Relaxed structures from a DFT study of F on O's site in a stack of monoclinic HfO2(001) between TiN(111) electrodes

They can include metastable forms and reference structures, such as a clean host or a free molecule. Learned potentials proposed many of the starting structures, and made any amorphous part.

A periodic cell (FHf72N60O143Ti80, net moment 0.3 μB), relaxed in r2SCAN:
356
Lattice="15.3412 0 0 0 10.3626 0 -0.6477 1.15 25.4566" pbc="T T T"
Ti 14.126 2.773 -0.001
Ti 6.444 5.373 -0.001
Ti 4.873 7.964 0.021
Ti 9.424 0.085 0.14
Ti 0.302 0.216 0.079
Ti 6.46 0.176 0.078
Ti 1.761 2.717 0.111
Ti 4.896 2.7 0.06
Ti 7.967 2.783 0.094
Ti 9.426 5.33 0.116
Ti 0.26 5.402 0.1
Ti 1.758 7.937 0.116
Ti 7.918 7.95 0.07
N 1.87 0.998 1.14
N 11.048 1.018 1.135
N 14.095 1.05 1.135
N 3.36 3.597 1.137
N 6.416 3.632 1.143
N 12.566 3.646 1.125
N 1.853 6.181 1.114
N 4.87 6.193 1.127
N 11.04 6.197 1.107
N 14.056 6.236 1.136
N 0.249 8.806 1.147
N 12.547 8.823 1.106
N 4.873 1.006 1.157
N 7.951 1.033 1.228
N 0.278 3.618 1.156
N 9.511 3.596 1.174
N 7.945 6.207 1.18
N 9.492 8.746 1.185
N 3.345 8.773 1.16
N 6.426 8.776 1.174
Ti 3.355 1.844 2.334
Ti 12.576 1.877 2.291
Ti 1.84 4.485 2.331
Ti 4.881 4.465 2.304
Ti 11.05 4.478 2.32
Ti 14.072 4.477 2.309
Ti 3.347 7.027 2.31
Ti 12.56 7.05 2.272
Ti 4.888 9.649 2.342
Ti 1.835 9.656 2.339
Ti 11.038 9.66 2.34
Ti 14.072 9.659 2.302
Ti 0.295 1.881 2.384
Ti 6.442 1.895 2.388
Ti 9.472 1.913 2.377
Ti 7.939 4.483 2.375
Ti 6.429 7.04 2.365
Ti 0.274 7.074 2.363
Ti 9.489 7.084 2.351
Ti 7.961 9.641 2.394
N 12.555 0.172 3.559
N 1.826 2.729 3.595
N 4.884 2.743 3.586
N 7.966 2.762 3.622
N 11.037 2.761 3.586
N 14.082 2.753 3.565
N 0.284 5.327 3.58
N 3.353 5.327 3.576
N 6.417 5.335 3.591
N 9.504 5.336 3.602
N 12.557 5.354 3.559
N 1.816 7.908 3.592
N 4.881 7.914 3.579
N 7.961 7.919 3.614
N 11.032 7.932 3.581
N 14.078 7.936 3.559
N 0.279 10.504 3.583
N 3.346 10.508 3.588
N 6.416 10.519 3.597
N 9.505 10.521 3.61
Ti 4.87 1 4.83
Ti 7.949 1.033 4.827
Ti 11.033 1.041 4.846
Ti 14.095 1.027 4.805
Ti 0.294 3.612 4.799
Ti 3.342 3.587 4.81
Ti 6.431 3.609 4.827
Ti 12.56 3.614 4.824
Ti 1.82 6.174 4.835
Ti 4.881 6.19 4.821
Ti 7.973 6.212 4.839
Ti 11.027 6.216 4.838
Ti 14.099 6.214 4.806
Ti 0.279 8.799 4.807
Ti 3.338 8.769 4.816
Ti 6.42 8.797 4.826
Ti 12.566 8.795 4.807
Ti 1.801 0.991 4.852
Ti 9.486 3.619 4.884
Ti 9.483 8.796 4.877
N 0.286 1.843 6.019
N 3.354 1.856 6.028
N 6.422 1.868 6.021
N 9.507 1.896 6.03
N 12.525 1.93 6.042
N 1.832 4.428 6.017
N 4.867 4.494 5.998
N 11.036 4.492 6.038
N 14.106 4.466 5.995
N 0.288 7.021 6.021
N 3.344 7.03 6.016
N 6.415 7.049 6.021
N 9.53 7.077 6.039
N 12.561 7.09 6.019
N 1.822 9.608 6.027
N 14.101 9.643 6.003
N 4.862 9.674 5.999
N 11.031 9.666 6.021
N 7.959 4.49 6.07
N 7.945 9.651 6.065
Ti 1.809 2.704 7.142
Ti 14.119 2.708 7.087
Ti 4.928 2.788 7.081
Ti 0.276 5.236 7.149
Ti 6.41 5.291 7.124
Ti 12.647 5.36 7.091
Ti 7.902 7.843 7.142
Ti 1.81 7.885 7.133
Ti 14.1 7.881 7.125
Ti 4.87 7.951 7.061
Ti 0.27 10.43 7.149
Ti 6.415 10.486 7.121
Ti 12.625 10.53 7.069
Ti 9.501 10.592 7.122
Ti 7.936 2.74 7.199
Ti 3.35 5.294 7.185
Ti 9.512 5.414 7.181
Ti 11.124 7.981 7.188
Ti 3.357 10.482 7.186
Ti 11.029 2.835 7.267
O 13.979 1.062 8.414
O 3.373 3.438 8.396
O 6.324 3.588 8.448
O 14.122 6.154 8.389
O 3.374 8.61 8.396
O 7.904 0.929 8.548
O 6.287 8.729 8.458
O 0.429 3.508 8.553
O 8.087 6.168 8.632
O 0.439 8.683 8.562
F 8.835 8.978 8.664
O 11.217 2.833 9.279
Hf 4.172 1.772 9.636
Hf 4.223 6.95 9.648
Hf 9.526 1.853 9.679
Hf 2.137 4.532 9.796
Hf 9.809 7.214 9.785
Hf 12.117 9.46 9.775
Hf 2.139 9.685 9.795
Hf 14.984 2.048 9.885
Hf 12.221 4.449 9.862
Hf 7.343 4.601 9.938
Hf 14.934 7.274 9.897
Hf 7.164 9.727 9.999
O 5.615 5.703 10.325
O 5.563 0.538 10.376
O 10.644 5.562 10.439
O 10.634 10.657 10.392
O 0.558 5.606 10.457
O 0.559 10.741 10.461
O 13.765 3.43 10.813
O 8.725 3.321 10.914
O 13.669 8.602 10.899
O 3.504 3.314 10.975
O 3.488 8.493 10.985
O 8.574 8.492 10.994
O 3.115 0.714 11.192
O 8.291 0.745 11.248
O 13.564 0.892 11.233
O 3.152 5.892 11.185
O 13.482 6.013 11.176
O 8.287 5.905 11.337
O 0.959 3.207 11.402
O 11.146 8.349 11.377
O 0.927 8.363 11.396
O 6.299 3.557 11.581
O 6.206 8.722 11.615
O 11.423 3.574 11.807
Hf 4.715 4.766 12.123
Hf 14.906 4.763 12.117
Hf 14.905 9.962 12.145
Hf 9.815 4.774 12.242
Hf 9.779 9.924 12.179
Hf 4.656 9.964 12.165
Hf 2.405 2.214 12.548
Hf 2.395 7.375 12.548
Hf 12.63 7.359 12.531
Hf 7.52 2.233 12.555
Hf 12.653 2.201 12.556
Hf 7.521 7.394 12.565
O 0.868 0.895 13.008
O 11.079 0.916 12.951
O 5.93 0.992 12.958
O 0.855 6.06 13.007
O 11.067 6.147 13.019
O 5.918 6.166 12.965
O 4.006 3.312 13.523
O 14.229 3.274 13.49
O 14.206 8.438 13.492
O 3.978 8.491 13.54
O 9.107 3.271 13.555
O 9.113 8.454 13.558
O 8.677 0.63 13.8
O 3.552 0.677 13.794
O 13.77 5.818 13.792
O 3.545 5.859 13.791
O 13.807 10.981 13.831
O 8.683 5.837 13.87
O 1.584 3.036 14.278
O 6.726 2.996 14.344
O 1.563 8.217 14.269
O 11.825 8.196 14.312
O 6.718 8.172 14.359
O 11.896 2.891 14.451
Hf -0.008 1.744 14.77
Hf 10.224 1.731 14.785
Hf 5.106 1.767 14.773
Hf -0.024 6.925 14.758
Hf 5.1 6.942 14.777
Hf 10.224 6.937 14.805
Hf 13.105 4.343 15.204
Hf 2.872 4.374 15.177
Hf 7.994 4.355 15.217
Hf 2.864 9.545 15.186
Hf 7.989 9.533 15.206
Hf 13.108 9.527 15.198
O 11.458 5.518 15.57
O 1.253 5.585 15.585
O 6.353 5.556 15.582
O 6.356 10.736 15.573
O 11.444 10.674 15.557
O 1.252 10.754 15.588
O 14.679 3.246 16.137
O 4.435 3.255 16.14
O 4.432 8.433 16.148
O 14.675 8.425 16.146
O 9.568 3.24 16.164
O 9.563 8.428 16.181
O 3.988 5.894 16.428
O 14.216 5.903 16.426
O 3.987 11.076 16.41
O 9.096 11.074 16.408
O 14.22 11.078 16.436
O 9.103 5.894 16.452
O 2.08 3.611 16.984
O 7.184 3.589 17.004
O 2.078 8.783 16.996
O 7.195 8.773 17.019
O 12.369 3.673 17.096
O 12.344 8.818 17.062
Hf 0.446 4.811 17.403
Hf 5.55 4.792 17.406
Hf 10.672 4.799 17.42
Hf 0.439 9.983 17.414
Hf 5.546 9.967 17.397
Hf 10.659 9.964 17.4
Hf 3.312 2.205 17.808
Hf 8.441 2.199 17.818
Hf 13.574 2.202 17.833
Hf 3.312 7.382 17.827
Hf 8.446 7.382 17.846
Hf 13.566 7.383 17.85
O 11.87 1.075 18.125
O 11.862 6.281 18.148
O 1.665 1.036 18.174
O 6.811 0.976 18.222
O 1.674 6.205 18.199
O 6.811 6.166 18.236
O -0.21 3.325 18.767
O 4.878 3.312 18.765
O 9.999 3.298 18.775
O -0.213 8.504 18.797
O 4.88 8.491 18.772
O 10.002 8.493 18.806
O 4.433 11.036 19.025
O 9.518 11.005 19.006
O 9.542 5.836 19.05
O 4.439 5.857 19.065
O 14.667 5.853 19.056
O 14.665 11.021 19.064
O 2.528 2.948 19.633
O 7.619 2.97 19.607
O 12.851 2.831 19.741
O 2.524 8.12 19.655
O 7.631 8.14 19.658
O 12.83 8.044 19.761
Hf 11.138 1.712 19.994
Hf 6.005 1.755 20.021
Hf 6.021 6.926 20.049
Hf 11.125 6.92 20.038
Hf 0.877 1.776 20.054
Hf 0.868 6.958 20.073
Hf 8.896 4.344 20.443
Hf 3.719 4.376 20.432
Hf 14.013 4.369 20.446
Hf 3.726 9.562 20.415
Hf 8.866 9.579 20.453
Hf 14.017 9.554 20.486
O 12.32 5.471 20.696
O 12.318 10.621 20.725
O 2.101 5.562 20.82
O 2.105 10.732 20.784
O 7.285 5.581 20.954
O 7.24 10.762 20.969
O 10.546 3.289 21.32
O 0.202 3.226 21.412
O 5.293 3.23 21.375
O 5.313 8.421 21.376
O 10.448 8.456 21.411
O 0.188 8.395 21.477
O 4.865 11.057 21.634
O 9.943 11.062 21.554
O 4.911 5.835 21.714
O -0.27 5.854 21.71
O 9.947 5.875 21.665
O -0.266 11.042 21.695
O 8.097 3.461 22.173
O 2.927 3.654 22.235
O 7.99 8.71 22.299
O 2.984 8.87 22.264
O 13.264 3.83 22.368
O 13.272 9.056 22.499
Hf 6.433 4.597 22.628
Hf 1.272 4.753 22.724
Hf 11.527 4.776 22.686
Hf 1.318 9.949 22.743
Hf 6.312 9.864 22.667
Hf 11.452 9.928 22.702
Hf 14.051 2.039 22.864
Hf 4.037 2.148 22.946
Hf 9.678 2.299 22.945
Hf 4.106 7.324 22.933
Hf 14.085 7.254 22.916
Hf 9.39 7.45 22.944
O 12.12 1.467 23.113
O 12.18 6.613 23.181
O 2.274 1.252 23.333
O 2.484 6.269 23.325
O 5.683 3.119 24.07
O 5.728 8.305 24.092
O -0.105 3.072 24.188
O 7.376 5.635 24.15
O 4.549 10.797 24.231
O 7.268 10.788 24.237
O 10.132 10.933 24.239
O 8.733 2.963 24.549
Ti 11.947 1.305 25.25
Ti 2.671 6.412 25.34
Ti 11.937 6.497 25.274
Ti 2.698 1.197 25.357
Ti 10.402 3.897 25.424
Ti 10.356 9.105 25.415
Ti 13.45 9.132 25.408
